Relaxed structures: amorphous SiO2/HfO2 with an oxide layer of 50% Tm and 50% W

Each slab has the added oxide between SiO2 below and HfO2 above. Learned potentials melted, quenched and relaxed it. DFT then relaxed only its middle, for up to 12 steps.

A slab (Hf24O114Si24Tm4W4), relaxed in r2SCAN:
170
Lattice="10.5 0 0 0 10.5 0 0 0 30" pbc="T T F"
O 6.755 5.609 5.338
O 3.919 6.022 5.328
O 9.316 6.219 5.345
O 10.026 8.776 5.344
O 8.464 3.611 5.512
O 1.366 6.71 5.511
O 8.96 0.891 5.727
Si 8.218 5.173 5.911
Si 10.4 7.28 5.912
O 2.693 2.35 6.025
Si 5.292 5.45 6.011
O 5.055 3.831 6.079
O 0.951 0.298 6.192
Si 9.948 10.167 6.195
Si 8.991 2.382 6.431
Si 2.692 6.386 6.362
O 4.995 1.237 6.719
Si 4.161 2.634 6.697
O 0.071 2.704 6.704
Si 1.38 1.749 6.79
O 3.12 7.67 7.256
O 5.299 9.043 7.33
O 5.401 6.365 7.378
O 2.547 5.173 7.455
O 8.339 5.241 7.53
O 10.437 7.407 7.543
O 9.418 9.768 7.693
Si 5.199 0.071 7.845
O 8.08 2.36 7.785
Si 4.609 7.704 7.913
O 3.86 3.095 8.219
O 1.715 1.569 8.354
Si 9.597 8.398 8.543
O 6.625 0.3 8.553
O 3.906 0.121 8.824
Si 3.162 4.442 8.783
O 8.208 7.57 8.812
Si 7.379 1.65 9.044
Si 8.342 5.941 8.971
O 6.189 2.662 9.413
O 4.46 7.62 9.519
Si 2.885 1.157 9.555
O 4.439 4.774 9.724
O 7.002 5.515 9.757
O 1.942 4.379 9.862
O 9.591 5.637 9.923
O 10.359 8.765 9.892
O 8.385 1.405 10.259
Si 5.048 3.325 10.299
O 3.807 2.236 10.478
O 2.237 0.274 10.77
Si 4.197 7.277 11.088
Si 6.605 5.404 11.321
Si 1.972 4.981 11.387
O 2.93 6.289 11.385
Si 9.52 5.906 11.536
Si 10.108 8.85 11.495
O 5.864 3.967 11.562
O 5.577 6.632 11.707
Si 8.843 1.188 11.824
O 3.74 8.708 11.763
O 0.485 5.322 11.907
O 9.174 10.072 11.925
O 9.432 7.459 11.957
Si 2.462 9.695 11.962
O 8.066 5.343 12.085
O 1.091 8.873 12.133
O 10.201 1.986 12.167
O 2.459 3.818 12.448
O 7.675 1.637 12.834
O 2.591 10.431 13.459
O 4.856 3.478 13.846
Tm 0.498 2.7 13.889
Si 3.321 3.841 13.885
O 9.902 4.731 14.004
Tm 6.611 2.493 14.385
O 2.801 5.267 14.505
O 2.526 2.681 14.765
O 0.388 0.795 14.98
O 1.056 8.592 15.238
W 1.965 10.077 15.191
O 7.501 4.529 15.3
O 5.313 1.121 15.613
W 9.314 4.927 15.616
O 7.955 0.888 15.696
O 3.533 9.309 15.807
O 8.827 6.781 15.922
O 9.778 3.129 16.023
O 4.253 4.18 16.412
Hf 2.524 5.212 16.449
O 0.475 5.553 16.369
O 5.556 6.73 16.533
Hf 9.698 1.094 16.725
Tm 3.64 2.15 16.713
O 2.113 0.596 16.807
O 6.61 2.764 16.894
O 6.336 9.457 16.912
W 6.569 0.792 17.011
Hf 6.107 4.679 16.958
Tm 0.213 7.644 17.131
O 2.747 7.005 17.286
Hf 7.357 7.421 17.294
O 10.453 9.85 17.293
Hf 4.273 8.281 17.417
O 2.054 3.508 17.504
O 7.563 5.563 18.003
O 8.019 0.872 18.244
O 5.129 1.171 18.311
O 8.939 7.91 18.404
O 10.462 1.56 18.622
O 5.072 4.54 18.803
O 5.839 7.919 18.754
O 3.379 9.62 18.816
O 10.145 4.521 18.892
Hf 1.329 10.233 18.855
O 0.926 8.25 19.066
Hf 1.087 3.254 19.256
O 2.402 1.441 19.639
O 2.604 4.565 20.04
Hf 4.223 0.77 20.062
Hf 9 1.272 20.273
O 8.002 2.956 20.301
Hf 8.857 4.85 20.349
Hf 9.739 8.118 20.267
W 4.338 4.573 20.408
O 8.07 9.575 20.415
O 7.878 6.666 20.533
Hf 6.629 8.243 20.503
O 0.098 10.086 20.631
O 4.88 2.827 20.799
O 10.49 2.718 20.901
O 5.08 6.191 20.865
O 10.369 6.292 20.89
O 5.316 9.82 20.879
O 3.932 1.084 22.489
O 9.182 1.089 22.487
O 3.936 4.585 22.49
O 9.185 4.59 22.488
O 3.938 8.09 22.492
O 9.189 8.082 22.49
O 1.207 1.083 22.683
O 6.456 1.085 22.686
O 1.21 4.585 22.685
O 6.46 4.586 22.684
O 1.215 8.084 22.683
O 6.463 8.083 22.685
Hf 0.093 2.835 22.97
Hf 5.342 2.835 22.973
Hf 0.095 6.335 22.974
Hf 5.346 6.334 22.974
Hf 0.095 9.832 22.97
Hf 5.343 9.833 22.974
Hf 2.678 1.083 24.072
Hf 7.927 1.085 24.071
Hf 2.678 4.582 24.073
Hf 7.93 4.585 24.073
Hf 2.681 8.083 24.075
Hf 7.932 8.083 24.074
O 3.969 2.834 24.442
O 9.22 2.837 24.439
O 3.973 6.332 24.443
O 9.223 6.334 24.445
O 3.973 9.835 24.447
O 9.222 9.836 24.438
O 1.529 2.832 24.499
O 6.779 2.836 24.5
O 1.531 6.334 24.503
O 6.783 6.334 24.502
O 1.53 9.832 24.499
O 6.781 9.833 24.5

A slab (Hf24O114Si24Tm4W4), relaxed in r2SCAN:
170
Lattice="10.5 0 0 0 10.5 0 0 0 30" pbc="T T F"
O 10.09 9.16 5.246
O 9.346 1.275 5.33
O 10.116 6.56 5.315
O 9.196 4.045 5.462
O 2.081 8.043 5.555
Si 0.441 7.893 5.827
O 7.469 5.895 5.996
Si 9.2 10.285 6.022
Si 9.087 5.543 6.107
O 4.703 9.292 6.146
O 7.614 9.796 6.118
O 5.853 1.203 6.312
Si 9.341 2.633 6.251
O 4.55 5.86 6.303
Si 3.198 8.731 6.628
Si 6.062 10.117 6.657
O 5.995 3.833 6.773
Si 6.083 5.442 6.769
O 8.076 2.392 7.23
O 0.166 2.857 7.153
O 2.293 9.936 7.222
Si 6.465 2.39 7.255
O 10.027 10.475 7.427
Si 3.392 6.002 7.504
O 0.282 7.858 7.469
O 1.754 5.787 7.57
O 9.614 5.577 7.683
O 3.493 7.612 7.78
Si 1.002 10.329 8.121
O 6.267 6.156 8.212
Si 0.398 6.431 8.279
O 6.15 9.936 8.274
O 3.85 4.76 8.473
O 1.461 1.271 8.703
Si 0.568 2.601 8.695
O 6.029 2.026 8.773
O 1.535 3.724 9.325
Si 6.357 0.543 9.446
O 0.887 9.419 9.472
O 9.723 2.586 9.583
Si 2.905 4.415 9.835
Si 6.598 6.382 9.827
O 0.22 6.678 9.789
O 7.884 0.685 9.976
O 3.372 8.96 10.088
O 5.684 7.656 10.179
Si 8.769 1.854 10.644
O 6.227 4.966 10.553
O 8.058 6.651 10.601
O 5.491 10.376 10.629
Si 1.904 9.164 10.693
O 2.341 5.655 10.774
Si 4.829 8.865 10.829
O 3.77 3.58 10.87
Si 0.99 6.453 11.175
O 7.8 2.939 11.353
O 9.766 1.154 11.721
O 1.42 7.938 11.657
O 1.837 10.465 11.676
Si 6.842 4.157 11.815
O 10.271 5.838 12.055
Si 8.701 6.414 12.118
Si 4.071 3.164 12.417
O 4.58 8.678 12.373
O 3.918 1.613 12.469
O 5.623 3.66 12.742
O 7.771 5.15 12.793
W 0.621 0.686 12.899
O 8.69 7.616 13.145
O 1.075 2.2 13.517
O 3.146 3.949 13.515
Tm 4.287 10.407 13.476
O 6.442 0.219 13.762
O 10.13 10.185 13.951
O 2.157 10.363 14.307
Si 2.597 4.312 14.981
Tm 9.2 8.547 14.979
O 0.961 4.51 15.086
O 3.91 8.555 15.126
O 4.753 1.497 15.157
O 7.418 2.544 15.266
W 6.731 0.899 15.369
Tm 7.562 4.703 15.434
O 0.834 8.27 15.493
O 3.407 5.527 15.568
W 2.335 9.185 15.733
O 10.29 1.79 15.81
O 8.016 6.795 15.849
O 8.045 10.272 15.756
O 2.494 3.015 16.114
W 0.407 3.238 16.411
O 9.342 4.233 16.689
Tm 4.476 6.862 16.705
O 6.049 5.03 16.806
O 2.459 0.194 16.913
Hf 3.933 1.66 16.925
O 5.782 0.436 17.015
Si 7.768 7.397 17.34
O 2.807 8.284 17.407
O 6.292 8.101 17.453
O 8.965 8.5 17.501
O 0.526 2.925 18.229
O 4.525 3.011 18.297
O 7.937 6.207 18.512
O 0.422 5.697 18.638
O 4.304 5.94 18.647
O 4.094 0.587 18.791
O 7.794 0.617 18.801
O 7.612 3.505 18.829
Hf 5.786 4.475 18.77
Hf 5.988 9.908 18.841
O 0.652 0.019 18.942
Hf 9.482 4.361 18.91
Hf 2.588 9.667 18.989
Hf 9.273 9.694 19.192
O 4.51 8.716 19.585
O 7.37 8.77 19.814
O 2.154 8.019 20.034
Hf 0.763 1.665 20.3
Hf 7.634 1.959 20.314
O 2.377 2.791 20.313
O 9.578 2.879 20.34
Hf 0.742 6.643 20.293
Hf 3.992 6.913 20.326
O 9.715 8.041 20.262
Hf 4.155 1.941 20.358
Hf 7.853 6.98 20.42
O 5.824 3.103 20.522
O 5.997 5.937 20.629
O 5.95 0.509 20.686
O 2.474 0.293 20.804
O 9.353 5.521 20.758
O 9.387 0.409 20.853
O 2.465 5.65 20.867
O 0.687 1.557 22.45
O 0.682 6.804 22.447
O 4.197 6.801 22.449
O 7.686 6.807 22.45
O 4.198 1.552 22.454
O 7.698 1.556 22.452
O 0.687 4.281 22.64
O 4.19 4.275 22.638
O 7.688 4.28 22.642
O 0.692 9.531 22.636
O 4.195 9.528 22.642
O 7.693 9.529 22.647
Hf 2.443 0.147 22.933
Hf 5.946 0.147 22.936
Hf 9.443 0.151 22.934
Hf 2.439 5.394 22.928
Hf 5.939 5.398 22.933
Hf 9.436 5.399 22.931
Hf 0.688 2.814 24.032
Hf 4.191 2.813 24.033
Hf 7.69 2.813 24.033
Hf 0.689 8.064 24.027
Hf 4.192 8.061 24.03
Hf 7.692 8.061 24.034
O 2.44 1.522 24.401
O 5.947 1.523 24.405
O 9.443 1.523 24.407
O 2.44 6.772 24.392
O 5.941 6.772 24.406
O 9.437 6.773 24.402
O 2.439 3.963 24.458
O 5.936 3.964 24.462
O 9.438 3.965 24.46
O 2.44 9.211 24.458
O 5.94 9.213 24.464
O 9.446 9.214 24.46

A slab (Hf24O114Si24Tm4W4), relaxed in r2SCAN:
170
Lattice="10.5 0 0 0 10.5 0 0 0 30" pbc="T T F"
O 8.869 8.301 5.396
O 10.175 5.834 5.517
O 6.502 7.397 5.643
O 6.655 10.052 5.646
O 0.759 0.532 5.653
O 0.396 3.266 5.699
O 6.299 2.237 5.782
O 8.28 4 5.797
O 0.887 8.255 5.957
Si 7.415 8.677 6.04
Si 10.03 7.358 6.083
Si 9.808 4.388 6.191
O 5.803 4.938 6.195
Si 6.811 3.659 6.389
Si 0.844 1.93 6.504
Si 6.358 0.833 6.627
Si 0.954 9.727 6.639
Si 6.037 6.415 6.838
O 2.39 1.992 7.067
O 4.859 0.7 7.343
O 2.43 9.941 7.307
O 7.738 0.859 7.526
O 4.779 7.23 7.48
O 9.678 7.114 7.647
O 10.222 1.77 7.703
O 7.6 8.695 7.682
O 10.159 9.803 7.661
Si 3.263 0.778 7.777
O 9.866 4.404 7.806
O 6.827 3.411 7.985
O 7.197 6.24 7.997
Si 9.21 0.554 8.172
Si 8.287 7.394 8.415
O 2.878 5.903 8.547
O 4.265 3.652 8.804
Si 3.914 7.117 8.823
O 1.566 3.641 8.891
Si 0.088 4.189 9.214
Si 2.929 4.424 9.22
Si 5.831 3.489 9.295
O 3.155 0.843 9.377
O 3.148 8.38 9.366
O 8.92 0.208 9.727
O 6.098 2.047 9.934
O 5.082 6.856 9.948
O 8.593 7.536 9.936
O 0.334 5.624 9.999
O 9.848 3.189 10.319
O 6.083 4.595 10.52
Tm 3.364 9.81 10.779
O 2.958 4.493 10.86
O 5.333 10.28 11.132
Si 5.655 6.041 11.188
Si 8.682 0.072 11.305
Si 5.969 1.215 11.3
Si 0.682 6.176 11.472
Si 8.398 7.509 11.507
Si 10.301 2.443 11.704
O 1.433 2.458 11.754
O 7.029 6.727 11.847
O 1.944 7.134 11.77
O 10.03 0.8 11.928
O 7.498 1 11.861
O 8.556 9.07 11.918
Si 2.208 3.835 12.118
O 9.693 6.633 12.067
O 5.157 2.18 12.32
O 4.528 6.157 12.368
O 0.969 4.891 12.466
O 3.727 8.684 12.825
Si 3.264 7.134 12.888
O 9.666 2.992 13.08
O 3.165 3.586 13.349
Si 4.291 2.45 13.654
Tm 9.62 5.048 13.983
O 3.68 1.136 14.254
O 2.792 6.638 14.323
Tm 10.054 1.057 14.4
O 5.307 3.285 14.641
O 9.77 7.143 14.574
O 0.953 9.602 14.637
Tm 4.405 9.739 14.719
O 7.595 5.118 14.775
O 8.955 9.718 14.939
O 0.654 4.642 15.257
W 10.399 8.488 15.528
O 1.034 1.997 15.649
W 6.073 4.637 15.572
O 8.576 1.649 15.703
O 6.2 10.171 15.678
O 4.999 6.004 15.873
O 3.511 8.663 16.185
Hf 3.025 6.862 16.417
Hf 7.883 0.043 16.456
O 1.068 7.546 16.547
W 0.981 3.483 16.638
O 2.572 4.435 16.995
O 6.414 3.912 17.097
O 9.794 3.794 17.235
O 9.487 9.047 17.205
O 1.337 2.59 18.385
O 3.246 7.308 18.446
O 8.264 0.149 18.608
O 4.474 2.64 18.819
O 0.858 10.478 18.797
O 4.509 5.161 18.888
O 7.811 5.344 18.944
O 4.116 10.313 18.873
O 7.856 2.781 18.977
O 0.888 5.065 19.02
Hf 2.852 3.94 19.101
W 9.717 9.46 19.114
Hf 6.116 3.88 19.247
Hf 9.457 4.12 19.211
Hf 2.591 9.166 19.184
O 0.573 8.108 19.281
O 8.683 8.213 19.856
O 5.978 7.681 20.087
Hf 4.444 1.175 20.3
Hf 1.032 1.471 20.312
Hf 4.332 6.655 20.271
Hf 7.769 1.332 20.389
Hf 1.047 6.472 20.414
Hf 7.577 6.625 20.441
O 9.837 2.573 20.48
O 2.672 2.542 20.604
O 6.112 2.504 20.721
O 9.688 10.46 20.749
O 2.535 0.003 20.844
O 6.216 0.061 20.818
O 2.691 5.241 20.805
O 9.636 5.545 20.824
O 2.699 7.854 20.763
O 6.089 5.209 20.896
O 0.886 1.177 22.49
O 4.389 1.172 22.489
O 7.894 1.176 22.494
O 0.89 6.427 22.502
O 4.392 6.423 22.499
O 7.897 6.425 22.498
O 0.893 3.9 22.698
O 4.389 3.896 22.688
O 7.894 3.899 22.693
O 0.893 9.147 22.69
O 4.394 9.145 22.684
O 7.898 9.148 22.688
Hf 2.642 5.014 22.985
Hf 6.142 5.013 22.979
Hf 9.644 5.016 22.986
Hf 2.644 10.262 22.97
Hf 6.146 10.263 22.973
Hf 9.645 10.267 22.976
Hf 0.891 2.425 24.08
Hf 4.39 2.425 24.075
Hf 7.892 2.427 24.08
Hf 0.894 7.681 24.085
Hf 4.395 7.679 24.08
Hf 7.896 7.679 24.08
O 2.639 1.131 24.441
O 6.141 1.132 24.446
O 9.642 1.134 24.451
O 2.643 3.573 24.513
O 6.138 3.573 24.503
O 9.641 3.576 24.512
O 2.644 6.386 24.456
O 6.147 6.383 24.451
O 9.643 6.386 24.46
O 2.647 8.828 24.503
O 6.145 8.825 24.501
O 9.645 8.83 24.508

A slab (Hf24O114Si24Tm4W4), relaxed in r2SCAN:
170
Lattice="10.5 0 0 0 10.5 0 0 0 30" pbc="T T F"
O 4.819 0.511 5.277
O 2.461 5.691 5.441
O 5.513 8.206 5.429
O 1.726 8.403 5.544
O 7.354 10.024 5.545
O 10.147 10.12 5.517
O 2.208 0.648 5.605
O 3.628 3.132 5.631
O 5.112 5.533 5.618
O 7.657 6.452 5.582
O 10.402 6.494 5.811
Si 5.764 9.775 5.872
Si 3.611 1.467 5.954
Si 3.704 4.766 6.044
Si 6.106 6.777 6.021
Si 1.202 9.896 6.024
Si 1.471 6.856 6.078
Si 8.765 9.824 6.362
Si 8.962 6.721 6.553
O 8.879 8.307 6.958
O 5.441 9.821 7.479
O 8.666 0.412 7.551
O 3.866 1.414 7.554
O 6.324 6.992 7.626
O 1.096 9.805 7.628
O 8.414 3.063 7.699
O 3.632 4.993 7.664
O 1.766 6.825 7.687
O 8.94 5.704 7.832
Si 7.987 1.631 8.348
Si 5.03 0.634 8.371
O 6.371 1.542 8.421
Si 3.048 6.274 8.509
Si 8.961 4.293 8.629
O 4.09 7.516 8.707
O 0.04 3.918 8.99
Si 5.661 7.308 9.061
Si 1.031 10.201 9.173
O 0.72 1.304 9.308
O 4.52 0.598 9.86
O 8.449 1.395 9.911
Si 0.793 2.796 9.885
O 8 4.344 9.933
O 6.21 8.598 9.864
O 10.464 9.21 9.861
O 2.751 5.808 10.026
O 5.918 6.014 10.038
O 2.374 9.853 9.965
O 2.342 3.251 10.08
Si 3.467 0.013 10.94
Si 7.133 5.351 10.882
Si 2.803 4.519 10.97
O 8.211 6.517 11.242
Si 8.08 0.657 11.333
Si 5.9 9.275 11.313
O 6.506 0.268 11.405
O 0.139 2.963 11.371
Si 10.228 9.176 11.469
O 4.314 9.303 11.636
O 8.694 9.66 11.559
O 4.223 4.226 11.712
O 2.989 1.065 12.034
O 10.362 7.657 12.098
O 1.781 4.805 12.214
O 6.741 4.619 12.279
O 0.632 10.185 12.283
O 8.537 1.571 12.543
Si 9.208 6.618 12.489
O 6.521 8.331 12.458
Si 0.468 3.969 12.617
O 9.726 5.07 12.844
Tm 1.493 1.084 13.45
Tm 8.123 3.306 13.442
W 4.832 3.749 13.431
O 6.013 2.481 13.6
O 8.401 7.123 13.838
O 0.436 2.976 13.855
Si 7.144 8.191 13.898
O 3.405 2.999 14.042
O 5.919 7.449 14.712
O 5.255 4.947 14.805
O 7.454 9.485 14.791
O 1.069 9.938 15.033
O 8.282 3.288 15.497
W 5.63 6.315 16.112
O 9.439 0.52 16.633
O 4.062 6.548 16.706
O 9.386 8.453 16.7
W 0.481 9.818 16.672
Hf 7.739 9.78 16.725
O 7.087 1.157 17.145
Hf 8.674 2.505 17.14
O 6.752 5.268 17.141
O 6.739 7.836 17.151
O 1.429 0.685 17.346
O 9.706 4.845 17.342
Hf 8.784 6.547 17.423
O 1.373 8.425 17.494
O 10.184 2.583 18.727
O 7.697 3.102 18.938
Tm 0.89 4.632 18.851
O 10.203 6.886 18.883
O 7.741 9.687 18.923
O 5.081 3.102 18.988
O 5.15 9.816 19.011
O 10.407 9.777 19.019
O 2.247 2.903 19.073
O 5.156 6.418 19.133
O 2.156 6.623 19.14
Tm 6.247 1.238 19.178
O 7.744 6.41 19.162
Hf 1.147 1.188 19.366
Hf 6.264 4.683 19.401
Hf 6.259 8.16 19.408
O 2.3 9.785 19.366
W 1.178 8.223 19.482
Hf 8.985 2.881 20.546
Hf 3.677 2.989 20.544
O 10.087 4.658 20.514
Hf 3.695 6.359 20.615
Hf 8.967 9.941 20.558
Hf 3.871 9.973 20.642
Hf 9.068 6.414 20.68
O 4.81 1.233 20.789
O 10.149 1.156 20.799
O 7.647 1.153 20.925
O 4.894 4.688 20.919
O 4.869 8.164 20.922
O 10.317 8.191 20.887
O 2.344 1.199 21.044
O 2.372 4.725 21
O 7.604 4.662 21.047
O 7.659 8.187 21.033
O 2.32 8.103 21.058
O 3.505 2.924 22.699
O 8.758 2.924 22.717
O 3.501 6.422 22.698
O 8.753 6.427 22.716
O 3.507 9.937 22.7
O 8.762 9.934 22.717
O 0.976 2.924 22.903
O 6.232 2.926 22.909
O 0.973 6.423 22.899
O 6.228 6.428 22.903
O 0.979 9.926 22.905
O 6.233 9.929 22.908
Hf 2.093 1.176 23.185
Hf 7.347 1.177 23.202
Hf 2.089 4.674 23.183
Hf 7.343 4.676 23.199
Hf 2.088 8.175 23.181
Hf 7.343 8.177 23.2
Hf 4.753 2.925 24.29
Hf 10.01 2.921 24.299
Hf 4.751 6.425 24.287
Hf 10.007 6.422 24.299
Hf 4.755 9.929 24.288
Hf 10.012 9.924 24.3
O 0.659 1.173 24.72
O 3.462 1.181 24.66
O 5.902 1.176 24.722
O 8.716 1.176 24.678
O 0.655 4.673 24.717
O 3.458 4.677 24.656
O 5.898 4.679 24.717
O 8.712 4.675 24.673
O 0.655 8.17 24.715
O 3.459 8.178 24.65
O 5.898 8.176 24.718
O 8.713 8.176 24.673

A slab (Hf24O114Si24Tm4W4), relaxed in r2SCAN:
170
Lattice="10.5 0 0 0 10.5 0 0 0 30" pbc="T T F"
O 3.032 5.545 5.305
O 1.016 7.548 5.339
O 3.666 2.724 5.381
O 10.329 9.98 5.53
O 8.821 7.913 5.606
O 6.169 8.656 5.73
O 4.324 0.111 5.766
O 1.853 0.997 5.913
O 9.912 2.078 6.026
O 6.963 6.157 5.97
Si 2.386 6.914 5.987
O 3.54 8.05 5.967
Si 10.304 8.427 6.008
Si 3.625 4.202 6.071
Si 3.38 1.358 6.233
Si 0.332 0.782 6.348
Si 7.364 7.682 6.273
Si 4.714 9.126 6.311
O 5.187 4.408 6.439
O 7.902 3.769 6.458
O 10.488 4.592 6.75
Si 6.7 4.818 6.816
Si 9.413 3.357 6.894
O 2.556 3.998 7.295
O 1.871 6.428 7.47
O 10.494 8.426 7.638
Si 1.29 4.928 7.706
O 3.558 1.579 7.84
O 7.48 7.823 7.873
O 4.841 9.188 7.912
O 0.295 0.471 7.952
O 6.757 5.049 8.427
O 9.469 2.91 8.454
Si 10.331 9.633 8.727
O 4.723 3.605 9.054
Si 4.278 2.028 9.193
O 0.817 4.617 9.243
O 8.791 9.692 9.197
O 5.423 0.893 9.394
Si 7.699 8.491 9.365
Si 5.017 9.811 9.375
Si 5.99 4.386 9.655
Si 10.311 3.4 9.765
O 0.914 9.343 9.886
O 6.299 9.034 9.967
O 3.61 9.57 10.095
O 2.507 7.166 10.342
O 0.789 2.281 10.392
O 6.897 3.293 10.361
O 3.332 1.881 10.464
Si 2.285 8.726 10.523
O 8.242 7.61 10.646
O 5.467 5.505 10.739
O 9.341 3.815 10.982
Si 2.071 2.249 11.381
Si 7.903 3.393 11.642
Tm 3.091 5.638 11.591
O 2.467 3.636 12.11
O 2.147 9.028 12.111
Si 7.888 7.951 12.225
Si 6.082 5.608 12.331
O 1.847 1.151 12.537
O 7.712 2.08 12.476
O 7.399 4.712 12.465
O 6.518 7.136 12.579
O 7.776 9.515 12.646
O 4.751 5.098 13.067
Si 1.53 10.16 13.056
O 9.078 7.609 13.325
O 10.493 9.916 13.319
O 4.861 10.236 13.299
O 2.208 5.95 13.478
Tm 6.768 0.637 13.607
O 3.961 7.791 14.047
Tm 3.316 3.861 14.255
Si 4.002 9.394 14.312
W 9.116 9.165 14.469
O 2.379 9.918 14.465
Si 2.89 6.742 14.695
O 8.65 0.468 14.756
O 1.328 3.356 14.913
O 8.905 3.188 14.963
O 4.331 2.095 15.071
O 7.544 8.774 15.257
O 3.495 5.53 15.642
W 10.348 3.198 15.892
O 2.089 7.534 15.871
O 10.277 9.073 15.877
O 4.45 9.606 15.868
O 6.379 0.767 16.021
O 6.462 4.772 16.185
W 4.506 1.127 16.615
O 10.324 1.571 16.685
Hf 1.639 9.532 16.695
O 2.724 0.754 16.802
Hf 8.261 1.042 16.801
O 10.157 4.535 17.098
Tm 6.28 8.919 17.052
O 7.565 7.117 17.18
O 5.076 7.139 17.264
W 6.512 5.755 17.578
Hf 3.216 6.492 17.58
O 4.563 2.491 17.755
O 7.915 2.53 17.93
O 2.473 8.355 18.039
O 2.193 4.79 18.067
O 8.006 10.079 18.08
O 5.067 10.442 18.209
O 4.764 4.987 18.505
O 1.004 10.151 18.622
O 7.869 4.96 18.687
Hf 0.339 4.76 18.971
Hf 3.195 3.297 19.097
O 1.16 2.881 19.37
O 0.537 6.631 19.457
O 6.333 6.844 19.738
O 3.242 6.919 19.771
Hf 7.889 2.94 19.858
O 8.682 7.963 19.87
Hf 1.615 8.335 19.879
O 9.407 1.409 20.05
O 3.137 1.478 20.003
Hf 8.428 9.895 20.068
Hf 4.915 0.383 20.203
Hf 0.992 0.944 20.185
O 6.309 1.783 20.167
Hf 4.759 5.845 20.373
Hf 8.121 6.174 20.353
O 9.535 4.375 20.524
O 3.378 4.281 20.747
O 6.525 9.639 20.738
O 6.648 4.459 20.824
O 2.994 9.534 20.755
O 10.426 9.597 20.782
O 1.311 0.407 22.398
O 4.819 0.409 22.393
O 8.321 0.403 22.402
O 1.308 5.655 22.398
O 4.817 5.654 22.394
O 8.313 5.653 22.398
O 1.312 3.13 22.587
O 4.815 3.133 22.587
O 8.312 3.126 22.587
O 1.316 8.382 22.589
O 4.82 8.384 22.578
O 8.322 8.379 22.589
Hf 10.061 4.249 22.88
Hf 3.062 4.25 22.88
Hf 6.566 4.251 22.881
Hf 3.069 9.502 22.876
Hf 6.572 9.502 22.876
Hf 10.069 9.502 22.887
Hf 1.314 1.666 23.979
Hf 4.816 1.667 23.976
Hf 8.314 1.665 23.982
Hf 1.313 6.916 23.978
Hf 4.816 6.919 23.971
Hf 8.315 6.914 23.98
O 3.07 0.378 24.343
O 6.566 0.378 24.345
O 3.064 5.63 24.344
O 6.566 5.628 24.35
O 10.063 5.625 24.35
O 10.069 0.377 24.359
O 3.063 2.818 24.407
O 6.564 2.819 24.411
O 10.062 2.817 24.407
O 3.069 8.069 24.401
O 6.564 8.07 24.401
O 10.066 8.067 24.414
